Relaxed structures from a DFT study of SiH3I adsorbed on Si-terminated HfSi(210) (axes b < c < a)

They can include metastable forms and reference structures, such as a clean host or a free molecule. Learned potentials proposed many of the starting structures, and made any amorphous part.

A slab (H3Hf24ISi25), relaxed in rev-vdW-DF2 with the first 20 atoms held:
53
Lattice="11.48 0 0 -4.7718 9.3161 0 0 0 22.5" pbc="T T F"
Si 0.788 1.233 6
Si 4.815 4.577 6
Si -1.598 5.891 6
Si 2.429 9.235 6
Hf 9.566 1.217 6.156
Hf 3.223 2.393 6.156
Hf 7.18 5.875 6.156
Hf 0.837 7.051 6.156
Hf 6.514 2.595 6.669
Hf 0.172 3.771 6.669
Hf 4.129 7.253 6.669
Hf -2.214 8.428 6.669
Si 4.923 0.411 6.825
Si 8.95 3.754 6.825
Si 2.537 5.069 6.825
Si 6.564 8.412 6.825
Si 2.329 3.303 8.543
Si 7.395 4.618 8.543
Si -0.057 7.961 8.543
Si 5.009 9.276 8.543
Hf 2.302 9.266 8.744
Hf 0.745 1.11 8.77
Hf 4.68 4.6 8.76
Hf -1.645 5.77 8.765
Hf 4.028 1.341 9.244
Hf 9.183 2.487 9.237
Hf 1.639 6.009 9.229
Hf 6.792 7.14 9.229
Si 6.456 2.517 9.346
Si 4.067 7.176 9.35
Si 0.087 3.761 9.358
Si -2.312 8.426 9.407
Hf 7.386 4.526 11.182
Hf -0.13 7.975 11.177
Hf 5.007 9.178 11.184
Si -0.158 2.068 11.32
Hf 2.241 3.319 11.262
Si -2.521 6.724 11.338
Si 2.584 7.986 11.344
Si 4.981 3.309 11.354
Hf 6.788 1.246 11.613
Hf -0.787 4.75 11.635
Hf 4.365 5.899 11.623
Hf 1.618 0.096 11.826
Si 4.112 1.148 11.995
Si 1.596 5.898 12.023
Si 6.654 7.147 12.001
Si 9.071 2.541 12.064
H 2.392 3.688 13.198
Si 2.054 2.243 13.813
H 0.819 2.605 14.582
I -3.22 8.816 14.651
H 3.216 2.2 14.752

A slab (H3Hf24ISi25), relaxed in rev-vdW-DF2 with the first 20 atoms held:
53
Lattice="11.48 0 0 -4.7718 9.3161 0 0 0 22.5" pbc="T T F"
Si 0.788 1.233 6
Si 4.815 4.577 6
Si -1.598 5.891 6
Si 2.429 9.235 6
Hf 9.566 1.217 6.156
Hf 3.223 2.393 6.156
Hf 7.18 5.875 6.156
Hf 0.837 7.051 6.156
Hf 6.514 2.595 6.669
Hf 0.172 3.771 6.669
Hf 4.129 7.253 6.669
Hf -2.214 8.428 6.669
Si 4.923 0.411 6.825
Si 8.95 3.754 6.825
Si 2.537 5.069 6.825
Si 6.564 8.412 6.825
Si 2.329 3.303 8.543
Si 7.395 4.618 8.543
Si -0.057 7.961 8.543
Si 5.009 9.276 8.543
Hf 4.69 4.605 8.747
Hf 2.306 9.289 8.734
Hf 0.738 1.106 8.758
Hf -1.649 5.769 8.756
Hf 4.031 1.342 9.247
Hf 9.169 2.49 9.243
Hf 1.64 5.989 9.215
Si 0.067 3.758 9.342
Hf 6.792 7.137 9.273
Si 6.453 2.524 9.408
Si 4.064 7.177 9.37
Si -2.312 8.417 9.35
Hf 2.241 3.362 11.176
Hf 7.368 4.546 11.195
Hf -0.157 8.01 11.179
Si 2.52 7.978 11.197
Hf 4.995 9.18 11.232
Si -0.142 2.102 11.314
Si -2.497 6.733 11.347
Si 4.951 3.331 11.377
Hf 1.588 0.089 11.623
Hf -0.786 4.742 11.627
Hf 4.354 5.942 11.702
Hf 6.734 1.215 11.795
Si 9.044 2.589 12.017
Si 1.586 5.885 12.03
Si 3.961 1.216 12.065
Si 6.72 7.162 12.067
H 9.842 0.188 13.17
H 3.931 6.504 13.624
Si 4.666 7.968 13.588
I 2.356 9.305 14.517
H 5.369 7.919 14.899

A slab (H3Hf24ISi25), relaxed in rev-vdW-DF2 with the first 20 atoms held:
53
Lattice="11.48 0 0 -4.7718 9.3161 0 0 0 22.5" pbc="T T F"
Si 0.788 1.233 6
Si 4.815 4.577 6
Si -1.598 5.891 6
Si 2.429 9.235 6
Hf 9.566 1.217 6.156
Hf 3.223 2.393 6.156
Hf 7.18 5.875 6.156
Hf 0.837 7.051 6.156
Hf 6.514 2.595 6.669
Hf 0.172 3.771 6.669
Hf 4.129 7.253 6.669
Hf -2.214 8.428 6.669
Si 4.923 0.411 6.825
Si 8.95 3.754 6.825
Si 2.537 5.069 6.825
Si 6.564 8.412 6.825
Si 2.329 3.303 8.543
Si 7.395 4.618 8.543
Si -0.057 7.961 8.543
Si 5.009 9.276 8.543
Hf 2.305 9.283 8.729
Hf 0.729 1.112 8.774
Hf 4.691 4.609 8.753
Hf -1.648 5.776 8.75
Hf 4.027 1.334 9.233
Hf 9.183 2.483 9.232
Hf 1.653 5.996 9.221
Hf 6.801 7.143 9.248
Si 0.076 3.767 9.343
Si -2.316 8.426 9.35
Si 6.463 2.522 9.399
Si 4.073 7.195 9.365
Hf 2.241 3.34 11.182
Hf 7.36 4.573 11.183
Hf -0.143 8.005 11.168
Si 2.538 7.951 11.199
Si 4.962 3.297 11.346
Hf 4.961 9.201 11.271
Si -0.148 2.097 11.4
Si -2.527 6.757 11.354
Hf 1.591 0.097 11.629
Hf -0.77 4.782 11.612
Hf 4.363 5.875 11.682
Hf 6.781 1.205 11.758
Si 9.06 2.689 11.943
Si 1.615 5.875 12.045
Si 6.677 7.219 12.049
Si 4.002 1.202 12.066
H 4.594 5.217 13.623
I 8.247 0.386 14.161
Si 4.181 6.709 14.16
H 3.024 6.422 15.07
H 5.335 7.058 15.05

A slab (H3Hf24ISi25), relaxed in rev-vdW-DF2 with the first 20 atoms held:
53
Lattice="11.48 0 0 -4.7718 9.3161 0 0 0 22.5" pbc="T T F"
Si 0.788 1.233 6
Si 4.815 4.577 6
Si -1.598 5.891 6
Si 2.429 9.235 6
Hf 9.566 1.217 6.156
Hf 3.223 2.393 6.156
Hf 7.18 5.875 6.156
Hf 0.837 7.051 6.156
Hf 6.514 2.595 6.669
Hf 0.172 3.771 6.669
Hf 4.129 7.253 6.669
Hf -2.214 8.428 6.669
Si 4.923 0.411 6.825
Si 8.95 3.754 6.825
Si 2.537 5.069 6.825
Si 6.564 8.412 6.825
Si 2.329 3.303 8.543
Si 7.395 4.618 8.543
Si -0.057 7.961 8.543
Si 5.009 9.276 8.543
Hf 2.301 9.287 8.74
Hf 0.746 1.112 8.754
Hf 4.69 4.622 8.753
Hf -1.651 5.769 8.762
Hf 4.031 1.337 9.222
Hf 9.183 2.479 9.239
Hf 1.642 6.005 9.232
Si 0.076 3.769 9.345
Hf 6.784 7.133 9.276
Si 6.462 2.528 9.416
Si 4.056 7.197 9.357
Si -2.317 8.413 9.351
Hf 2.256 3.366 11.172
Hf 7.382 4.53 11.244
Hf -0.142 8.016 11.179
Hf 4.968 9.24 11.184
Si -0.128 2.104 11.324
Si 4.955 3.329 11.299
Si 2.564 7.986 11.296
Si -2.504 6.759 11.353
Hf 1.631 0.141 11.614
Hf -0.774 4.764 11.627
Hf 4.358 5.903 11.659
Hf 6.754 1.232 11.857
Si 3.975 1.241 12.017
Si 9.1 2.56 12.025
Si 6.67 7.359 12.044
Si 1.611 5.877 12.057
H 7.249 4.297 13.309
Si 6.377 5.596 13.575
H 4.815 5.394 13.682
I 6.733 1.005 14.627
H 6.726 5.93 14.983

A slab (H3Hf24ISi25), relaxed in rev-vdW-DF2 with the first 20 atoms held:
53
Lattice="11.48 0 0 -4.7718 9.3161 0 0 0 22.5" pbc="T T F"
Si 0.788 1.233 6
Si 4.815 4.577 6
Si -1.598 5.891 6
Si 2.429 9.235 6
Hf 9.566 1.217 6.156
Hf 3.223 2.393 6.156
Hf 7.18 5.875 6.156
Hf 0.837 7.051 6.156
Hf 6.514 2.595 6.669
Hf 0.172 3.771 6.669
Hf 4.129 7.253 6.669
Hf -2.214 8.428 6.669
Si 4.923 0.411 6.825
Si 8.95 3.754 6.825
Si 2.537 5.069 6.825
Si 6.564 8.412 6.825
Si 2.329 3.303 8.543
Si 7.395 4.618 8.543
Si -0.057 7.961 8.543
Si 5.009 9.276 8.543
Hf 4.688 4.611 8.747
Hf 0.743 1.105 8.764
Hf -1.641 5.768 8.768
Hf 2.294 9.262 8.762
Hf 4.027 1.345 9.238
Hf 9.18 2.485 9.248
Hf 1.642 5.994 9.235
Hf 6.786 7.146 9.236
Si 6.454 2.519 9.357
Si 0.081 3.75 9.362
Si 4.063 7.182 9.355
Si -2.301 8.415 9.359
Hf 2.248 3.321 11.177
Hf 7.379 4.528 11.189
Hf 4.989 9.191 11.189
Si 4.959 3.327 11.345
Si -2.556 6.73 11.318
Hf -0.161 7.962 11.273
Si -0.148 2.078 11.352
Si 2.574 7.972 11.377
Hf 1.593 0.102 11.63
Hf 6.755 1.252 11.639
Hf 4.385 5.905 11.624
Hf -0.783 4.775 11.687
Si 3.988 1.229 12.041
Si 1.693 5.805 12.002
Si 9.045 2.537 12.065
Si 6.67 7.21 12.062
H -0.262 8.2 13.237
H -0.903 5.058 13.657
Si -0.665 6.69 13.695
H -1.9 7.041 14.464
I 1.101 6.601 15.496
